Relaxed structures from a DFT study of SiN(CH3)2 adsorbed on Mo(110)

They can include metastable forms and reference structures, such as a clean host or a free molecule. Learned potentials proposed many of the starting structures, and made any amorphous part.

A slab (C2H6Mo64NSi), relaxed in rev-vdW-DF2 with the first 32 atoms held:
74
Lattice="10.9074 0 0 -3.6358 10.2836 0 0 0 25" pbc="T T F"
Mo 0 0 6
Mo 2.727 0 6
Mo 5.454 0 6
Mo 8.181 0 6
Mo -0.909 2.571 6
Mo 1.818 2.571 6
Mo 4.545 2.571 6
Mo 7.272 2.571 6
Mo -1.818 5.142 6
Mo 0.909 5.142 6
Mo 3.636 5.142 6
Mo 6.363 5.142 6
Mo -2.727 7.713 6
Mo 0 7.713 6
Mo 2.727 7.713 6
Mo 5.454 7.713 6
Mo 0.909 1.285 8.226
Mo 3.636 1.285 8.226
Mo 6.363 1.285 8.226
Mo 9.089 1.285 8.226
Mo 0 3.856 8.226
Mo 2.727 3.856 8.226
Mo 5.454 3.856 8.226
Mo 8.181 3.856 8.226
Mo -0.909 6.427 8.226
Mo 1.818 6.427 8.226
Mo 4.545 6.427 8.226
Mo 7.272 6.427 8.226
Mo -1.818 8.998 8.226
Mo 0.909 8.998 8.226
Mo 3.636 8.998 8.226
Mo 6.363 8.998 8.226
Mo -1.792 5.163 10.426
Mo 1.806 10.252 10.426
Mo 2.721 0.003 10.467
Mo 8.18 0.002 10.468
Mo 10.892 0.011 10.473
Mo 1.818 2.572 10.455
Mo 4.549 2.563 10.472
Mo 7.262 2.578 10.467
Mo 9.997 2.571 10.469
Mo 0.916 5.14 10.46
Mo 3.651 5.131 10.472
Mo 6.371 5.141 10.472
Mo 0.002 7.711 10.464
Mo 2.731 7.707 10.46
Mo 5.452 7.713 10.455
Mo 8.176 7.717 10.467
Mo 6.33 1.208 12.584
Mo 0.893 1.292 12.605
Mo 3.616 1.289 12.599
Mo 0.031 3.853 12.605
Mo 2.711 3.852 12.606
Mo 8.243 3.913 12.584
Mo -0.91 6.43 12.591
Mo 1.811 6.432 12.6
Mo 4.544 6.443 12.606
Mo 7.262 6.445 12.599
Mo -1.805 8.989 12.604
Mo 0.906 8.998 12.591
Mo 3.649 8.97 12.605
Mo 6.351 9.011 12.605
Mo 9.097 1.28 12.678
Mo 5.404 3.892 12.738
Si 7.055 2.724 14.391
N 5.661 3.71 15.09
H 4.412 2.014 15.344
H 6.846 5.451 15.345
C 4.591 2.994 15.812
H 3.657 3.579 15.779
C 5.981 4.957 15.812
H 5.119 5.644 15.778
H 4.878 2.839 16.868
H 6.222 4.738 16.868

A slab (C2H6Mo64NSi), relaxed in rev-vdW-DF2 with the first 32 atoms held:
74
Lattice="10.9074 0 0 -3.6358 10.2836 0 0 0 25" pbc="T T F"
Mo 0 0 6
Mo 2.727 0 6
Mo 5.454 0 6
Mo 8.181 0 6
Mo -0.909 2.571 6
Mo 1.818 2.571 6
Mo 4.545 2.571 6
Mo 7.272 2.571 6
Mo -1.818 5.142 6
Mo 0.909 5.142 6
Mo 3.636 5.142 6
Mo 6.363 5.142 6
Mo -2.727 7.713 6
Mo 0 7.713 6
Mo 2.727 7.713 6
Mo 5.454 7.713 6
Mo 0.909 1.285 8.226
Mo 3.636 1.285 8.226
Mo 6.363 1.285 8.226
Mo 9.089 1.285 8.226
Mo 0 3.856 8.226
Mo 2.727 3.856 8.226
Mo 5.454 3.856 8.226
Mo 8.181 3.856 8.226
Mo -0.909 6.427 8.226
Mo 1.818 6.427 8.226
Mo 4.545 6.427 8.226
Mo 7.272 6.427 8.226
Mo -1.818 8.998 8.226
Mo 0.909 8.998 8.226
Mo 3.636 8.998 8.226
Mo 6.363 8.998 8.226
Mo 7.252 2.543 10.424
Mo 0.019 7.74 10.424
Mo 0 0 10.458
Mo 2.722 0.007 10.464
Mo 5.454 0 10.459
Mo 1.806 2.58 10.473
Mo 4.537 2.573 10.464
Mo 9.996 2.57 10.47
Mo -1.818 5.142 10.452
Mo 0.909 5.145 10.47
Mo 3.636 5.142 10.458
Mo 6.362 5.139 10.47
Mo -2.725 7.714 10.47
Mo 2.735 7.711 10.464
Mo 5.465 7.704 10.472
Mo 4.549 10.277 10.464
Mo 0.9 1.295 12.607
Mo 3.646 1.278 12.601
Mo 6.364 1.288 12.588
Mo 9.11 1.269 12.608
Mo 8.139 3.798 12.594
Mo 2.715 3.862 12.607
Mo 5.432 3.87 12.608
Mo 1.84 6.414 12.609
Mo 4.556 6.422 12.607
Mo -0.868 6.486 12.594
Mo -1.838 9.015 12.608
Mo 0.907 8.996 12.588
Mo 3.625 9.006 12.601
Mo 6.371 8.989 12.607
Mo -0.015 3.867 12.677
Mo 7.285 6.418 12.674
Si 9.083 5.146 14.42
N 9.062 5.161 16.135
H 7.869 3.432 16.253
H -0.662 6.896 16.253
C 8.353 4.161 16.918
C -1.168 6.182 16.918
H 7.573 4.632 17.544
H -1.888 6.739 17.545
H 9.047 3.618 17.585
H -0.411 5.729 17.584

A slab (C2H6Mo64NSi), relaxed in rev-vdW-DF2 with the first 32 atoms held:
74
Lattice="10.9074 0 0 -3.6358 10.2836 0 0 0 25" pbc="T T F"
Mo 0 0 6
Mo 2.727 0 6
Mo 5.454 0 6
Mo 8.181 0 6
Mo -0.909 2.571 6
Mo 1.818 2.571 6
Mo 4.545 2.571 6
Mo 7.272 2.571 6
Mo -1.818 5.142 6
Mo 0.909 5.142 6
Mo 3.636 5.142 6
Mo 6.363 5.142 6
Mo -2.727 7.713 6
Mo 0 7.713 6
Mo 2.727 7.713 6
Mo 5.454 7.713 6
Mo 0.909 1.285 8.226
Mo 3.636 1.285 8.226
Mo 6.363 1.285 8.226
Mo 9.089 1.285 8.226
Mo 0 3.856 8.226
Mo 2.727 3.856 8.226
Mo 5.454 3.856 8.226
Mo 8.181 3.856 8.226
Mo -0.909 6.427 8.226
Mo 1.818 6.427 8.226
Mo 4.545 6.427 8.226
Mo 7.272 6.427 8.226
Mo -1.818 8.998 8.226
Mo 0.909 8.998 8.226
Mo 3.636 8.998 8.226
Mo 6.363 8.998 8.226
Mo 6.382 5.169 10.424
Mo -0.928 10.256 10.423
Mo 8.169 0.009 10.473
Mo 10.899 0.002 10.464
Mo -0.909 2.571 10.458
Mo 1.818 2.568 10.47
Mo 4.545 2.571 10.452
Mo 7.272 2.574 10.47
Mo -1.81 5.14 10.464
Mo 0.921 5.133 10.473
Mo 3.638 5.143 10.47
Mo -2.727 7.713 10.459
Mo 0.004 7.706 10.464
Mo 2.727 7.713 10.458
Mo 5.449 7.72 10.464
Mo 1.816 10.282 10.47
Mo 3.594 1.227 12.594
Mo 0.887 1.299 12.609
Mo 9.078 1.291 12.607
Mo 8.202 3.843 12.608
Mo 0.012 3.851 12.607
Mo 5.495 3.915 12.595
Mo -0.92 6.435 12.601
Mo 1.827 6.418 12.607
Mo 4.524 6.444 12.608
Mo 7.27 6.425 12.588
Mo -1.816 9.001 12.588
Mo 0.929 8.982 12.608
Mo 3.627 9.008 12.607
Mo 6.373 8.991 12.601
Mo 6.348 1.295 12.675
Mo 2.741 3.847 12.676
Si 4.545 2.57 14.42
N 4.548 2.564 16.135
H 3.385 0.815 16.248
H 5.71 4.313 16.257
C 3.872 1.54 16.916
C 5.231 3.579 16.921
H 4.59 0.996 17.557
H 3.1 1.987 17.567
H 6.01 3.125 17.559
H 4.52 4.115 17.576

A slab (C2H6Mo64NSi), relaxed in rev-vdW-DF2 with the first 32 atoms held:
74
Lattice="10.9074 0 0 -3.6358 10.2836 0 0 0 25" pbc="T T F"
Mo 0 0 6
Mo 2.727 0 6
Mo 5.454 0 6
Mo 8.181 0 6
Mo -0.909 2.571 6
Mo 1.818 2.571 6
Mo 4.545 2.571 6
Mo 7.272 2.571 6
Mo -1.818 5.142 6
Mo 0.909 5.142 6
Mo 3.636 5.142 6
Mo 6.363 5.142 6
Mo -2.727 7.713 6
Mo 0 7.713 6
Mo 2.727 7.713 6
Mo 5.454 7.713 6
Mo 0.909 1.285 8.226
Mo 3.636 1.285 8.226
Mo 6.363 1.285 8.226
Mo 9.089 1.285 8.226
Mo 0 3.856 8.226
Mo 2.727 3.856 8.226
Mo 5.454 3.856 8.226
Mo 8.181 3.856 8.226
Mo -0.909 6.427 8.226
Mo 1.818 6.427 8.226
Mo 4.545 6.427 8.226
Mo 7.272 6.427 8.226
Mo -1.818 8.998 8.226
Mo 0.909 8.998 8.226
Mo 3.636 8.998 8.226
Mo 6.363 8.998 8.226
Mo 9.998 2.57 10.444
Mo 0.919 5.156 10.45
Mo 2.715 0.008 10.465
Mo 5.446 0.003 10.466
Mo 10.894 0.012 10.476
Mo 1.823 2.572 10.463
Mo 4.547 2.571 10.452
Mo 7.287 2.562 10.476
Mo -1.818 5.147 10.463
Mo 3.643 5.138 10.466
Mo 6.373 5.133 10.464
Mo -2.727 7.715 10.452
Mo -0.006 7.718 10.466
Mo 2.724 7.709 10.469
Mo 5.46 7.707 10.466
Mo 4.534 10.268 10.453
Mo 0.909 1.296 12.64
Mo 3.622 1.293 12.607
Mo 6.317 1.279 12.592
Mo 0.038 3.909 12.606
Mo 2.77 3.853 12.593
Mo 5.473 3.856 12.605
Mo 8.189 3.859 12.642
Mo 1.828 6.442 12.597
Mo 4.547 6.426 12.605
Mo 7.283 6.417 12.607
Mo -0.926 6.466 12.593
Mo -1.825 9.017 12.605
Mo 0.906 9 12.605
Mo 3.615 8.969 12.587
Mo 6.372 8.953 12.592
Mo 9.038 1.212 12.689
Si -0.852 2.671 14.473
N 9.073 1.257 15.058
H 7.297 2.399 15.303
H 7.128 10.277 15.304
H 7.123 0.646 15.621
H 5.547 9.496 15.607
C 9.765 0.142 15.738
C 7.789 1.519 15.742
H 9.864 0.351 16.818
H 7.954 1.693 16.82

A slab (C2H6Mo64NSi), relaxed in rev-vdW-DF2 with the first 32 atoms held:
74
Lattice="10.9074 0 0 -3.6358 10.2836 0 0 0 25" pbc="T T F"
Mo 0 0 6
Mo 2.727 0 6
Mo 5.454 0 6
Mo 8.181 0 6
Mo -0.909 2.571 6
Mo 1.818 2.571 6
Mo 4.545 2.571 6
Mo 7.272 2.571 6
Mo -1.818 5.142 6
Mo 0.909 5.142 6
Mo 3.636 5.142 6
Mo 6.363 5.142 6
Mo -2.727 7.713 6
Mo 0 7.713 6
Mo 2.727 7.713 6
Mo 5.454 7.713 6
Mo 0.909 1.285 8.226
Mo 3.636 1.285 8.226
Mo 6.363 1.285 8.226
Mo 9.089 1.285 8.226
Mo 0 3.856 8.226
Mo 2.727 3.856 8.226
Mo 5.454 3.856 8.226
Mo 8.181 3.856 8.226
Mo -0.909 6.427 8.226
Mo 1.818 6.427 8.226
Mo 4.545 6.427 8.226
Mo 7.272 6.427 8.226
Mo -1.818 8.998 8.226
Mo 0.909 8.998 8.226
Mo 3.636 8.998 8.226
Mo 6.363 8.998 8.226
Mo 8.192 0.016 10.446
Mo 2.732 7.708 10.448
Mo 5.454 0.001 10.466
Mo 1.822 2.565 10.466
Mo 4.545 2.572 10.452
Mo 7.265 2.576 10.464
Mo 9.997 2.569 10.469
Mo 0.898 5.128 10.453
Mo 6.351 5.15 10.464
Mo 9.083 5.147 10.465
Mo 3.623 5.153 10.477
Mo -2.724 7.714 10.452
Mo 0.016 7.705 10.474
Mo 5.462 7.72 10.461
Mo -3.63 10.281 10.466
Mo -0.9 10.276 10.463
Mo 0.911 1.284 12.604
Mo 3.648 1.277 12.607
Mo 6.343 1.327 12.6
Mo 9.1 1.296 12.595
Mo -0.025 3.833 12.588
Mo 2.734 3.816 12.589
Mo 5.45 3.864 12.611
Mo 8.177 3.857 12.606
Mo -0.953 6.42 12.592
Mo 7.261 6.431 12.607
Mo -1.796 8.998 12.601
Mo 0.921 9.006 12.627
Mo 6.395 8.996 12.591
Mo 3.659 9.056 12.609
Mo 1.762 6.368 12.691
Mo 4.558 6.415 12.651
Si 2.997 7.669 14.478
N 1.759 6.462 15.052
H 3.175 4.896 15.297
H 0.233 7.924 15.302
H 1.476 4.448 15.642
H -0.281 6.236 15.588
C 2.232 5.244 15.744
C 0.544 6.959 15.728
H 2.395 5.448 16.817
H 0.728 7.081 16.81
